Relaxed point defects in Ba2Cu2Se2SO4 (C2)

Each is one defect in a periodic cell, named by the atoms that it adds and removes. Nearby atoms may have rearranged, and its site needn't be the most stable one. Unless it was free, the lattice is the bulk crystal's, which may come from another functional.

O in place of one Cu atom (Ba10Cu9O21S5Se10, charge -1), loosely relaxed in r2SCAN:
55
Lattice="-0.2794 8.5263 4.265 -0.5588 -4.2631 8.5301 11.0157 2.1316 0.0692" pbc="T T T"
O 0.816 0.817 0.876
Cu 5.407 1.405 1.099
Ba 8.336 3.575 1.42
Ba 2.376 1.429 2.97
Ba 2.327 5.66 2.955
Se 6.599 1.276 3.312
O 7.827 5.356 3.335
Se 6.063 5.869 3.3
O 0.603 -0.845 3.419
O 0.654 3.438 3.424
O 9.908 2.999 3.466
O 9.958 7.273 3.547
S 10.735 2.115 4.312
S -0.216 4.241 4.295
S 10.691 10.612 4.365
O 0.583 0.845 5.082
O 0.666 5.11 5.112
Se 3.744 -0.786 5.198
O 9.819 1.335 5.152
O 9.941 5.575 5.235
Se 3.722 7.768 5.243
O 9.788 9.807 5.194
Cu 5.137 1.383 5.387
Se 3.749 3.459 5.38
Ba 8.065 3.626 5.468
Cu 5.029 5.609 5.543
Ba 8.135 -0.683 5.61
Ba 8.076 7.744 5.552
Ba 1.922 -2.821 7.232
Ba 1.983 1.401 7.24
Cu 4.963 -0.602 7.34
Ba 1.998 5.654 7.28
Cu 5.008 7.684 7.432
O 0.247 -0.815 7.634
Se 6.398 1.405 7.615
Cu 4.959 3.5 7.575
Se 6.379 5.591 7.64
O 9.515 2.985 7.748
O 0.289 3.41 7.724
O 9.532 7.191 7.718
O 9.582 -1.284 7.787
S 10.386 2.113 8.568
S 10.37 6.335 8.593
O 0.234 0.847 9.339
Se 3.46 -0.8 9.363
O 9.523 1.294 9.425
O 0.159 5.111 9.376
O 9.472 5.529 9.425
Cu 4.752 1.319 9.476
Se 3.437 3.538 9.572
Cu 4.841 5.663 9.691
Ba 7.814 3.432 9.991
Cu 4.66 3.922 11.796
Se 6.152 5.779 11.854
O 0.01 3.417 11.974

O in place of one Cu atom (Ba10Cu9O21S5Se10, charge -3), loosely relaxed in r2SCAN:
55
Lattice="-0.2794 8.5263 4.265 -0.5588 -4.2631 8.5301 11.0157 2.1316 0.0692" pbc="T T T"
O 0.843 0.742 0.83
Ba 8.912 3.669 1.182
Cu 5.901 2.315 1.53
O 7.047 3.599 2.576
Ba 2.468 1.401 3.029
Ba 2.576 5.607 3.017
O 0.561 3.417 3.325
O 9.851 7.265 3.42
O 0.609 -0.809 3.503
Se 6.334 0.883 3.485
O 9.924 3.006 3.517
Se 6.228 6.236 3.476
S 10.679 6.353 4.242
S -0.154 8.343 4.175
S -0.269 0.031 4.333
Ba 7.649 3.584 4.992
O 0.536 5.043 5.044
O 9.746 5.545 5.039
O 9.908 9.686 5.023
O 0.602 0.905 5.145
O 9.825 1.384 5.232
Se 3.631 -0.767 5.347
Se 3.836 3.484 5.369
Se 3.569 7.734 5.357
Ba 8.106 -0.662 5.631
Cu 5.088 1.274 5.596
Cu 5.01 5.721 5.592
Ba 7.988 7.856 5.601
Ba 1.893 -2.754 7.206
Ba 1.914 5.675 7.222
Ba 2.088 1.517 7.299
Cu 4.856 7.369 7.541
O 9.851 -1.452 7.554
Cu 5.019 -0.615 7.634
O 0.244 3.474 7.643
Cu 4.929 3.573 7.621
O 0.273 -0.663 7.7
Se 6.339 1.44 7.724
O 9.592 3.195 7.696
Se 6.425 5.521 7.653
O 9.495 7.257 7.695
S 10.344 6.385 8.546
S 10.442 2.379 8.56
O 0.325 1.092 9.314
O 0.141 5.146 9.332
Se 3.285 -0.767 9.425
O 9.459 5.572 9.38
O 9.561 1.62 9.461
Se 3.356 3.717 9.535
Cu 4.786 5.745 9.714
Ba 7.671 3.579 9.89
Cu 5.348 0.609 9.984
Cu 4.55 4.057 11.755
Se 6.123 5.875 11.938
O 0.253 3.284 11.958

O in place of one Cu atom (Ba10Cu9O21S5Se10, charge -2, atomic moments summing to 0.9 μB), loosely relaxed in r2SCAN:
55
Lattice="-0.2794 8.5263 4.265 -0.5588 -4.2631 8.5301 11.0157 2.1316 0.0692" pbc="T T T"
O 0.851 0.754 0.844
Ba 8.908 3.647 1.252
Cu 5.801 2.344 1.71
O 6.908 3.635 2.652
Ba 2.428 1.403 3.016
Ba 2.529 5.619 3.003
O 0.551 3.396 3.314
O 9.852 7.252 3.416
O 0.596 -0.81 3.495
Se 6.426 0.917 3.488
Se 6.263 6.199 3.455
O 9.885 2.989 3.551
S 10.681 6.338 4.235
S -0.161 8.367 4.191
S -0.277 0.015 4.345
O 0.543 5.031 5.029
O 9.909 9.702 5.043
O 0.602 0.896 5.138
O 9.754 5.54 5.051
Ba 7.72 3.579 5.155
Se 3.663 -0.748 5.288
O 9.841 1.358 5.259
Se 3.624 7.745 5.306
Se 3.851 3.493 5.351
Cu 5.092 1.319 5.531
Cu 5.01 5.706 5.566
Ba 8.038 7.838 5.584
Ba 8.134 -0.677 5.657
Ba 1.888 -2.745 7.18
Ba 1.93 5.688 7.199
Ba 2.085 1.522 7.275
Cu 5.001 -0.651 7.507
Cu 4.875 7.405 7.498
O 9.821 -1.414 7.6
O 0.248 3.479 7.641
Cu 4.936 3.575 7.624
O 0.286 -0.661 7.673
Se 6.312 1.425 7.737
O 9.572 3.174 7.673
Se 6.422 5.547 7.653
O 9.503 7.255 7.701
S 10.431 2.355 8.534
S 10.352 6.385 8.551
O 0.291 1.078 9.302
O 0.155 5.151 9.325
Se 3.298 -0.762 9.393
O 9.548 1.577 9.419
O 9.47 5.573 9.391
Se 3.366 3.717 9.528
Cu 4.791 5.753 9.727
Ba 7.711 3.591 9.879
Cu 5.35 0.614 9.997
Cu 4.541 4.03 11.758
Se 6.128 5.854 11.945
O 0.233 3.314 11.952

O in place of one Se atom (Ba10Cu10O21S5Se9, charge -2), loosely relaxed in r2SCAN:
55
Lattice="-0.2794 8.5263 4.265 -0.5588 -4.2631 8.5301 11.0157 2.1316 0.0692" pbc="T T T"
S 10.989 2.18 0.131
O 0.876 0.894 0.87
Ba 8.2 3.53 1.381
Ba 2.544 1.466 2.939
Ba 2.24 5.722 3.002
O 0.659 -0.81 3.32
Se 6.619 1.353 3.414
O 9.914 3.002 3.446
Cu 5.145 3.833 3.367
O 0.697 3.419 3.483
O 9.972 7.231 3.516
Se 6.958 5.764 3.6
S -0.219 -0.007 4.177
S -0.225 4.212 4.304
Se 3.829 -0.79 4.977
O 0.654 0.85 5.015
O 9.931 1.3 5.104
O 0.593 5.1 5.168
O 9.893 5.539 5.198
Se 3.811 7.686 5.195
O 9.81 9.918 5.251
Se 3.851 3.471 5.404
Cu 5.218 5.621 5.412
Cu 5.211 1.276 5.464
Ba 8.18 -0.687 5.629
Ba 8.18 3.473 5.619
Ba 8.18 7.902 5.682
Ba 2.111 -2.872 7.231
Ba 2.109 1.261 7.235
Ba 2.099 5.64 7.24
Cu 5.049 -0.672 7.281
Cu 5.097 7.677 7.314
O 0.201 -0.924 7.646
Se 6.407 1.37 7.626
Cu 5.101 3.527 7.569
Se 6.505 5.604 7.614
O 0.372 3.367 7.731
O 9.574 -1.208 7.83
O 9.581 2.98 7.82
O 9.644 7.18 7.762
O 3.204 -0.863 8.05
S -0.519 4.192 8.549
S 10.417 2.034 8.608
O 0.323 0.718 9.37
O 0.331 5.094 9.359
O 9.504 1.28 9.477
Se 3.591 3.476 9.533
O 9.611 5.542 9.488
Cu 4.935 5.72 9.6
Cu 3.814 -0.541 9.72
Ba 7.853 3.558 9.931
Cu 4.727 1.524 10.399
Cu 4.777 3.642 11.8
Se 6.117 5.696 11.78
O -0.018 3.472 12.003

O in place of one Se atom (Ba10Cu10O21S5Se9, charge -4), loosely relaxed in r2SCAN:
55
Lattice="-0.2794 8.5263 4.265 -0.5588 -4.2631 8.5301 11.0157 2.1316 0.0692" pbc="T T T"
S 10.991 2.171 0.153
O 0.874 0.883 0.899
Ba 8.031 3.487 1.384
Ba 2.295 5.725 2.939
Ba 2.559 1.474 2.963
Cu 5.118 3.989 3.327
O 0.638 -0.843 3.379
Se 6.697 1.213 3.416
Cu 5.438 7.725 3.436
O 9.924 2.997 3.471
O 0.713 3.435 3.479
O 9.969 7.224 3.505
Se 6.947 5.716 3.58
S -0.224 -0.008 4.221
S -0.217 4.222 4.299
Se 3.832 -0.677 4.958
O 0.647 0.846 5.063
O 9.907 1.317 5.148
O 0.596 5.109 5.168
O 9.919 5.528 5.194
Se 3.742 7.713 5.222
O 9.816 9.898 5.266
Cu 5.202 1.474 5.365
Se 3.846 3.547 5.39
Cu 5.189 5.736 5.386
Ba 8.172 -0.715 5.643
Ba 8.118 3.486 5.611
Ba 8.162 7.864 5.682
Cu 5.086 -0.781 7.234
Ba 2.167 -2.86 7.27
Ba 2.237 1.299 7.302
Ba 2.113 5.651 7.285
Cu 5.146 7.658 7.314
Cu 5.142 3.427 7.532
Se 6.412 1.297 7.551
Se 6.492 5.574 7.589
O 0.208 -0.928 7.654
O 9.575 -1.225 7.85
O 9.571 2.964 7.8
O 0.399 3.343 7.773
O 9.67 7.152 7.77
O 3.238 -0.84 7.982
S 10.41 2.034 8.602
S -0.515 4.161 8.574
O 0.312 0.729 9.357
O 0.312 5.059 9.412
O 9.498 1.272 9.467
Se 3.691 3.69 9.535
O 9.601 5.499 9.488
Cu 4.924 5.929 9.587
Cu 3.728 -0.597 9.739
Ba 7.752 3.49 9.891
Cu 4.618 1.565 10.181
Se 6.113 5.624 11.791
O -0.014 3.464 12.024

O in place of one Se atom (Ba10Cu10O21S5Se9, charge -1, atomic moments summing to 0.7 μB), loosely relaxed in r2SCAN:
55
Lattice="-0.2794 8.5263 4.265 -0.5588 -4.2631 8.5301 11.0157 2.1316 0.0692" pbc="T T T"
S 0.003 -0.009 0.033
O 0.884 0.844 0.861
Ba 8.303 3.519 1.376
Ba 2.466 1.421 2.941
Ba 2.322 5.701 3.009
O 0.652 -0.807 3.354
Se 6.58 1.42 3.443
O 9.903 2.998 3.469
O 0.652 3.42 3.456
Cu 5.359 3.693 3.479
Se 6.788 5.704 3.493
O 9.915 7.226 3.514
S -0.233 -0.01 4.208
S -0.254 4.219 4.289
Se 3.823 -0.797 5.027
O 0.626 0.857 5.048
O 9.91 1.308 5.136
O 0.589 5.107 5.125
O 9.869 5.552 5.199
Se 3.858 7.683 5.182
O 9.838 9.857 5.218
Se 3.781 3.47 5.351
Cu 5.195 1.318 5.52
Cu 5.178 5.578 5.504
Ba 8.178 -0.678 5.65
Ba 8.215 3.511 5.663
Ba 8.134 7.873 5.65
Ba 2.096 -2.836 7.248
Ba 2.049 5.671 7.232
Cu 5.001 -0.749 7.264
Ba 2.083 1.269 7.267
Cu 5.071 7.739 7.343
Cu 5.069 3.618 7.523
Se 6.502 5.637 7.62
O 0.225 -0.923 7.667
Se 6.318 1.388 7.733
O 0.355 3.395 7.721
O 9.627 7.218 7.748
O 9.598 -1.26 7.81
O 9.602 2.972 7.832
O 3.196 -0.82 8.22
S -0.532 4.229 8.535
S 10.435 2.03 8.628
O 0.33 0.717 9.398
O 0.31 5.124 9.36
O 9.515 1.268 9.482
Se 3.508 3.493 9.499
O 9.587 5.581 9.467
Cu 4.926 5.647 9.603
Cu 4.005 -0.587 9.805
Ba 7.911 3.581 9.927
Cu 4.98 1.613 9.981
Cu 4.758 3.672 11.688
Se 6.124 5.702 11.792
O 0.023 3.426 11.976

O in place of one S atom (Ba10Cu10O21S4Se10, charge -2), relaxed in r2SCAN:
55
Lattice="-0.2794 8.5263 4.265 -0.5588 -4.2631 8.5301 11.0157 2.1316 0.0692" pbc="T T T"
Cu 5.477 1.647 0.872
Ba 8.852 3.539 1.116
O 0.446 0.833 1.327
Cu 5.539 3.534 2.685
Ba 2.333 1.321 2.916
Ba 2.439 5.675 3.058
Se 6.622 1.42 3.216
Se 6.697 5.583 3.227
O 0.613 3.456 3.31
O 9.901 7.31 3.368
O 0.596 -0.805 3.574
O 9.83 2.995 3.643
S 10.717 6.393 4.2
S -0.271 0.043 4.385
O 0.55 5.117 4.99
O 9.791 5.6 5.012
O 0.619 0.967 5.134
O 2.431 7.568 5.064
Cu 5.114 1.351 5.2
Cu 5.246 5.489 5.242
O -0.011 7.957 5.155
Se 3.722 -0.775 5.273
Se 3.79 3.53 5.256
Se 4.238 7.777 5.252
O 9.912 1.39 5.373
O 9.654 9.7 5.433
Ba 8.122 -0.623 5.51
Ba 8.095 7.85 5.49
Ba 8.099 3.558 5.559
Ba 1.933 5.809 7.099
Ba 2.121 1.464 7.218
Ba 0.693 -3.179 7.436
O 9.336 -0.83 7.457
Cu 4.999 -0.674 7.511
Se 6.245 1.491 7.521
O 0.273 3.4 7.492
Se 6.39 5.666 7.532
Cu 4.941 3.698 7.564
O 9.485 7.136 7.595
Cu 5.038 7.8 7.7
O 0.381 -0.586 7.764
O 9.603 3.173 7.782
S 10.407 6.329 8.418
S -0.527 0.228 8.576
O 0.26 5.128 9.103
Se 3.321 -0.774 9.414
O 0.333 1.128 9.384
O 9.608 5.553 9.376
O 9.627 1.565 9.516
Se 3.415 3.498 9.545
Cu 4.781 5.664 9.472
Cu 4.871 1.293 9.587
Ba 7.766 3.588 9.825
Cu 4.466 4.129 11.588
Se 6.168 5.777 11.73

Se in place of one Ba atom (Ba9Cu10O20S5Se11, charge -2), loosely relaxed in r2SCAN:
55
Lattice="-0.2794 8.5263 4.265 -0.5588 -4.2631 8.5301 11.0157 2.1316 0.0692" pbc="T T T"
O 0.751 0.748 0.862
Cu 5.459 1.057 1.172
Ba 8.344 3.529 1.289
Se 3.713 2.595 1.962
Ba 2.391 5.458 2.993
Cu 4.996 -0.344 3.191
O 0.398 -0.89 3.311
Se 6.596 5.534 3.306
Se 6.757 1.321 3.419
O 9.706 2.968 3.391
O 0.539 3.409 3.465
O 9.794 7.206 3.592
Cu 5.319 3.369 3.671
S 10.605 2.111 4.201
S 10.688 10.539 4.334
S 10.718 6.349 4.39
O 0.42 0.854 4.955
O 9.71 1.344 5.109
O 0.576 5.115 5.121
O 9.74 9.728 5.119
Se 3.688 -0.693 5.151
Se 3.883 7.488 5.229
O 9.856 5.576 5.31
Cu 5.098 1.373 5.403
Cu 5.217 5.457 5.539
Se 3.809 3.495 5.576
Ba 8.17 3.562 5.639
Ba 8.166 -0.676 5.65
Ba 8.103 7.757 5.682
Ba 1.719 1.561 6.93
Cu 5.162 -0.663 7.064
Ba 1.962 5.871 7.26
Ba 2.057 -2.862 7.533
Se 6.498 1.467 7.582
O 9.557 -1.382 7.729
O 0.309 -0.87 7.701
Cu 5.025 3.623 7.735
Se 6.5 5.628 7.71
O 9.696 3.036 7.767
O 0.403 3.576 7.805
O 9.606 7.283 7.841
S -0.55 -0.042 8.549
S -0.539 4.327 8.64
Se 3.701 -0.02 8.874
O 0.307 0.787 9.419
O 9.504 1.319 9.411
O 0.246 5.221 9.509
O 9.605 5.589 9.502
Cu 4.816 5.821 9.53
Cu 5.012 1.864 9.649
Se 3.405 3.707 9.615
Ba 7.939 3.594 9.958
Cu 4.718 3.525 11.707
Se 5.983 5.681 11.938
O 0.029 3.334 11.971

Se in place of one Ba atom (Ba9Cu10O20S5Se11, charge -3, atomic moments summing to 0.7 μB), loosely relaxed in r2SCAN:
55
Lattice="-0.2794 8.5263 4.265 -0.5588 -4.2631 8.5301 11.0157 2.1316 0.0692" pbc="T T T"
O 0.705 0.74 0.844
Cu 5.485 1.223 1.12
Ba 8.364 3.517 1.277
Se 3.537 2.254 2.264
Ba 2.47 5.316 2.951
Cu 4.552 0.173 3.115
O 0.411 -0.895 3.287
Se 6.632 5.528 3.291
Se 6.816 1.34 3.405
O 9.747 2.991 3.393
O 0.494 3.413 3.451
Cu 5.302 3.352 3.629
O 9.771 7.227 3.612
S 10.636 2.111 4.191
S 10.667 10.514 4.308
S 10.702 6.363 4.394
O 0.47 0.834 4.944
O 9.737 1.35 5.101
O 0.585 5.11 5.114
O 9.716 9.708 5.098
Se 3.741 -0.729 5.155
Se 3.963 7.44 5.187
O 9.846 5.588 5.319
Cu 5.182 1.353 5.413
Ba 8.159 -0.675 5.627
Se 3.879 3.482 5.634
Ba 8.163 3.547 5.621
Cu 5.27 5.445 5.568
Ba 8.035 7.743 5.68
Ba 1.776 1.551 6.945
Cu 5.165 -0.66 7.111
Ba 2.01 5.892 7.249
Ba 2.105 -2.833 7.649
Se 6.548 1.46 7.58
O 9.535 -1.41 7.699
O 0.299 -0.871 7.688
O 9.695 3.041 7.745
Se 6.554 5.609 7.742
O 0.421 3.597 7.793
Cu 5 3.725 7.804
O 9.616 7.295 7.826
S -0.554 -0.036 8.531
S -0.525 4.345 8.628
Se 3.645 -0.015 8.837
O 0.284 0.797 9.412
O 9.498 1.324 9.394
O 0.251 5.238 9.504
O 9.621 5.595 9.483
Cu 4.965 1.839 9.61
Se 3.363 3.694 9.643
Cu 4.827 5.765 9.612
Ba 7.945 3.592 9.937
Cu 4.756 3.455 11.665
Se 6.029 5.647 11.921
O 0.016 3.312 11.962

Se in place of one Cu atom (Ba10Cu9O20S5Se11, charge +1), loosely relaxed in r2SCAN:
55
Lattice="-0.2794 8.5263 4.265 -0.5588 -4.2631 8.5301 11.0157 2.1316 0.0692" pbc="T T T"
O 0.886 0.825 0.869
Cu 5.424 1.373 1.182
Ba 8.655 3.643 1.331
Se 5.667 3.581 2.444
Ba 2.335 1.462 3.003
Ba 2.381 5.629 3.026
O 0.568 -0.787 3.421
O 0.595 3.43 3.416
Se 6.521 1.195 3.452
O 9.808 2.985 3.546
Se 6.524 5.93 3.471
O 9.865 7.244 3.483
S 10.712 6.366 4.321
S -0.208 8.465 4.27
S 10.709 2.132 4.36
Se 3.722 -0.746 5.145
O 0.556 0.897 5.089
O 0.546 5.107 5.094
O 9.847 1.328 5.234
O 9.808 5.566 5.158
O 9.878 9.818 5.159
Se 3.747 7.838 5.264
Cu 5.125 1.425 5.524
Se 3.827 3.558 5.455
Cu 5.13 5.657 5.544
Ba 8.186 7.863 5.65
Ba 8.187 -0.692 5.691
Ba 8.12 3.575 5.675
Ba 1.927 -2.823 7.154
Cu 5.006 -0.668 7.167
Ba 1.985 1.54 7.196
Ba 1.964 5.716 7.226
Cu 4.979 7.587 7.405
Cu 5.016 3.597 7.625
O 9.725 -1.304 7.729
O 0.372 -0.747 7.707
Se 6.365 1.388 7.695
O 0.286 3.478 7.654
Se 6.434 5.653 7.697
O 9.648 3.069 7.773
O 9.553 7.276 7.766
S -0.509 0.072 8.546
S 10.423 6.399 8.583
Se 3.417 -0.727 9.158
O 0.263 5.151 9.336
O 0.347 0.942 9.383
O 9.555 5.597 9.447
O 9.617 1.404 9.463
Se 3.474 3.55 9.591
Cu 4.918 1.555 9.729
Cu 4.848 5.691 9.688
Ba 7.892 3.615 9.914
Cu 4.688 3.829 11.762
Se 6.115 5.785 11.931
O 0.137 3.386 11.987

Se in place of one Cu atom (Ba10Cu9O20S5Se11, charge -1), loosely relaxed in r2SCAN:
55
Lattice="-0.2794 8.5263 4.265 -0.5588 -4.2631 8.5301 11.0157 2.1316 0.0692" pbc="T T T"
O 0.85 0.911 0.847
Cu 5.469 1.456 0.796
Ba 8.361 3.62 1.346
Se 6.852 1.103 2.903
Ba 2.444 1.501 2.979
Ba 2.389 5.736 3.012
O 0.558 -0.66 3.368
O 0.755 3.471 3.435
Se 6.606 5.835 3.353
O 9.97 7.199 3.386
O 9.847 3.156 3.506
Se 5.272 2.612 4.194
S -0.216 4.24 4.22
S 10.714 2.271 4.314
Se 3.81 -0.844 5.122
O 0.593 0.968 5.081
O 0.539 5.173 5.085
O 9.91 5.546 5.108
O 9.83 1.448 5.152
Se 3.708 7.931 5.222
O 9.824 9.904 5.157
Cu 5.168 5.953 5.383
Ba 8.269 7.771 5.486
Ba 8.191 -0.626 5.556
Ba 8.041 3.611 5.589
Se 3.665 3.956 5.632
Cu 5.159 0.94 5.841
Ba 1.996 -2.773 7.244
Ba 2.05 1.487 7.269
Ba 1.867 5.873 7.27
Cu 5.079 7.641 7.324
Cu 4.973 -0.953 7.391
O 0.337 -0.757 7.633
Se 6.472 5.653 7.619
O 9.62 -1.204 7.745
Se 6.388 1.512 7.744
O 9.616 3.051 7.744
O 0.366 3.481 7.74
Cu 4.984 3.643 7.74
O 9.63 7.268 7.716
S -0.56 -4.217 8.527
S -0.547 0.029 8.499
S 10.45 6.412 8.605
Se 3.581 -0.671 9.356
O 0.309 0.883 9.358
O 9.579 1.339 9.396
O 0.23 5.195 9.389
O 9.544 5.619 9.435
Se 3.429 3.566 9.642
Cu 4.902 5.571 9.628
Cu 4.841 1.426 9.755
Ba 7.887 3.589 9.865
Se 6.263 5.727 11.723
Cu 4.761 3.725 11.806
O 0.049 3.491 11.956

Se in place of one Cu atom (Ba10Cu9O20S5Se11, charge -3), loosely relaxed in r2SCAN:
55
Lattice="-0.2794 8.5263 4.265 -0.5588 -4.2631 8.5301 11.0157 2.1316 0.0692" pbc="T T T"
Cu 5.351 2.063 0.738
O 0.983 0.802 0.989
Ba 8.386 3.624 1.362
Se 5.56 3.598 2.561
Ba 2.708 1.578 2.949
Ba 2.6 5.56 2.995
O 0.534 -0.863 3.325
O 9.856 3.023 3.402
O 0.738 3.473 3.395
O 10.013 7.287 3.518
Se 6.75 0.9 3.695
Se 6.774 6.222 3.736
S 10.74 2.161 4.218
S -0.181 4.242 4.261
S -0.141 8.478 4.393
O 0.658 0.915 4.877
O 9.87 1.437 5.146
O 0.678 5.074 5.145
O 9.957 5.524 5.136
Se 3.675 -0.781 5.171
O 9.894 9.859 5.244
Se 3.792 7.831 5.344
Ba 7.858 3.588 5.393
Cu 5.163 1.331 5.51
Se 3.926 3.55 5.589
Cu 5.198 5.776 5.584
Ba 8.295 -0.667 5.807
Ba 8.192 7.979 5.782
Ba 1.852 1.537 7.05
Ba 1.911 -2.899 7.153
Cu 4.894 -0.583 7.274
Ba 2.078 5.72 7.264
O 0.035 -0.784 7.538
Cu 5.057 7.509 7.54
Se 6.437 1.381 7.672
O 9.408 3.108 7.718
O 0.331 3.487 7.735
O 9.839 -1.276 7.834
Cu 5.013 3.401 7.813
Se 6.455 5.494 7.771
O 9.495 7.145 7.808
S 10.288 2.204 8.506
S 10.422 6.37 8.645
Se 2.873 -0.646 8.853
O 0.177 0.907 9.251
Cu 4.753 0.97 9.343
O 0.204 5.22 9.34
O 9.418 1.416 9.408
O 9.636 5.549 9.56
Se 3.497 3.516 9.693
Cu 4.848 5.693 9.677
Ba 7.796 3.584 10.01
Cu 4.694 3.875 11.889
Se 6.153 5.864 11.856
O 0.176 3.352 12.12

Se in place of one Cu atom (Ba10Cu9O20S5Se11, charge -2, atomic moments summing to 0.7 μB), loosely relaxed in r2SCAN:
55
Lattice="-0.2794 8.5263 4.265 -0.5588 -4.2631 8.5301 11.0157 2.1316 0.0692" pbc="T T T"
Cu 5.309 1.6 0.639
O 1.035 0.713 1.077
Ba 8.625 3.638 1.307
Se 5.917 2.879 2.556
Ba 2.68 1.571 3.028
Ba 2.511 5.646 2.987
O 0.594 3.509 3.34
O 0.611 -0.746 3.445
Se 6.431 6.076 3.359
O 9.875 3.067 3.47
O 9.876 7.344 3.493
Se 6.673 0.694 3.954
S -0.233 0.13 4.249
S 10.713 6.414 4.287
S -0.075 8.402 4.461
O 0.653 1.05 4.986
O 0.573 5.09 5.101
O 9.794 5.586 5.084
O 9.916 1.52 5.239
Se 3.651 -0.741 5.252
Se 3.887 7.917 5.311
O 9.936 9.778 5.276
Ba 7.867 3.537 5.395
Se 3.856 3.574 5.453
Cu 5.128 5.703 5.457
Ba 7.968 7.886 5.63
Cu 5.098 1.334 5.72
Ba 8.513 -0.593 5.923
Ba 1.856 -2.764 7.171
Ba 1.962 1.594 7.173
Ba 1.991 5.782 7.212
Cu 4.954 -0.653 7.41
Cu 4.958 7.418 7.528
O 0.179 -0.692 7.601
Se 6.448 5.498 7.605
O 9.486 3.143 7.694
O 0.296 3.548 7.652
Cu 4.964 3.509 7.698
O 9.466 7.233 7.703
Se 6.349 1.415 7.824
O 9.942 -1.306 7.908
S 10.365 2.29 8.525
S 10.365 6.421 8.543
Se 3.073 -0.596 9.09
O 0.216 1.02 9.283
O 0.116 5.244 9.315
O 9.497 1.483 9.401
O 9.55 5.583 9.426
Se 3.352 3.707 9.559
Cu 4.829 5.739 9.561
Cu 5.032 0.676 9.809
Ba 7.773 3.614 9.904
Cu 4.688 3.983 11.634
Se 6.233 5.891 11.728
O 0.242 3.316 12.155

Se in place of one S atom (Ba10Cu10O20S4Se11, charge -2), loosely relaxed in r2SCAN:
55
Lattice="-0.2794 8.5263 4.265 -0.5588 -4.2631 8.5301 11.0157 2.1316 0.0692" pbc="T T T"
Cu 5.414 1.472 1.013
O 1.026 1.416 1.163
Ba 9.611 3.649 1.405
Cu 5.75 3.518 2.562
Ba 2.391 1.429 3.039
Ba 2.399 5.571 3.007
Se 6.606 5.647 3.303
Se 6.565 1.383 3.351
O 0.458 3.312 3.421
O 0.594 -0.852 3.533
O 9.774 7.149 3.531
O 9.806 2.861 3.811
S 10.653 6.288 4.362
S -0.24 -0.109 4.48
O 0.552 5.017 5.069
O 9.684 9.636 5.077
O 0.649 0.797 5.228
O 9.762 5.524 5.243
Se 3.814 -0.754 5.26
Se 3.847 3.572 5.343
Se 3.779 7.812 5.253
O 9.981 1.17 5.434
Cu 5.128 5.731 5.36
Ba 8.042 -0.694 5.526
Cu 5.177 1.445 5.464
Ba 7.975 3.559 5.565
Ba 7.993 7.779 5.612
Ba 2.138 1.513 7.236
Ba 2.016 5.73 7.245
O 9.648 -1.305 7.446
Ba 1.459 -2.849 7.512
Cu 5.015 -0.751 7.461
Cu 5.008 3.424 7.548
O 0.3 3.525 7.523
Cu 4.963 7.696 7.454
Se 6.476 1.34 7.613
Se 6.322 5.621 7.597
O 0.3 -0.484 7.725
O 9.597 3.33 7.679
O 9.592 7.362 7.664
S -0.553 0.407 8.5
S 10.423 6.426 8.463
O 9.481 5.609 9.239
O 0.338 1.282 9.294
O 0.272 5.089 9.283
Se 3.455 -0.713 9.399
Cu 4.895 1.335 9.514
O 9.569 1.826 9.482
Se 3.512 3.507 9.547
Ba 7.652 3.581 9.839
Cu 4.585 5.662 10.043
Cu 4.646 3.642 11.768
O 0.213 3.219 11.864
Se 6.146 5.669 11.904
Se 9.546 5.523 11.967

S in place of one Ba atom (Ba9Cu10O20S6Se10, charge -2), loosely relaxed in r2SCAN:
55
Lattice="-0.2794 8.5263 4.265 -0.5588 -4.2631 8.5301 11.0157 2.1316 0.0692" pbc="T T T"
O 0.598 0.926 0.804
Ba 8.41 3.531 1.288
S 3.425 0.16 1.796
Cu 4.809 1.971 1.97
Ba 2.277 5.522 2.932
Se 6.777 5.718 3.181
O 0.515 -0.784 3.397
Se 6.707 1.51 3.429
O 9.774 3.02 3.43
O 0.471 3.479 3.459
Cu 5.428 3.789 3.513
O 9.823 7.361 3.58
Cu 4.705 0.17 3.659
S 10.652 2.164 4.27
S 10.678 6.448 4.387
Se 4.475 7.293 4.806
O 0.387 0.911 5.099
O 9.725 1.343 5.097
O 0.576 5.162 5.131
O 9.744 9.773 5.112
Se 3.718 3.381 5.198
O 9.762 5.706 5.274
Se 3.714 -0.861 5.491
Ba 8.101 -0.693 5.553
Ba 8.222 3.609 5.622
Ba 7.946 7.844 5.583
Cu 5.121 1.453 5.706
Cu 5.127 5.18 5.734
Ba 1.903 1.464 7.079
Ba 2.01 5.949 7.236
Ba 2.065 -2.867 7.497
Cu 5.117 -0.637 7.486
Cu 5.025 3.422 7.549
O 9.506 -1.425 7.614
Se 6.57 1.438 7.61
O 0.316 -0.861 7.664
O 9.662 3.008 7.716
O 0.387 3.569 7.66
Se 6.459 5.577 7.66
O 9.621 7.333 7.75
S -0.517 4.348 8.514
S 10.453 2.089 8.567
Se 3.565 -0.396 9.371
O 0.278 0.825 9.352
O 9.52 1.32 9.386
Se 3.337 3.574 9.357
O 0.312 5.215 9.381
O 9.631 5.627 9.403
Cu 4.94 1.67 9.552
Cu 4.868 5.635 9.564
Ba 7.992 3.646 9.895
Cu 4.891 3.687 11.22
Se 6.127 5.711 11.779
O 0.079 3.424 12.018
S 10.088 6.346 12.831
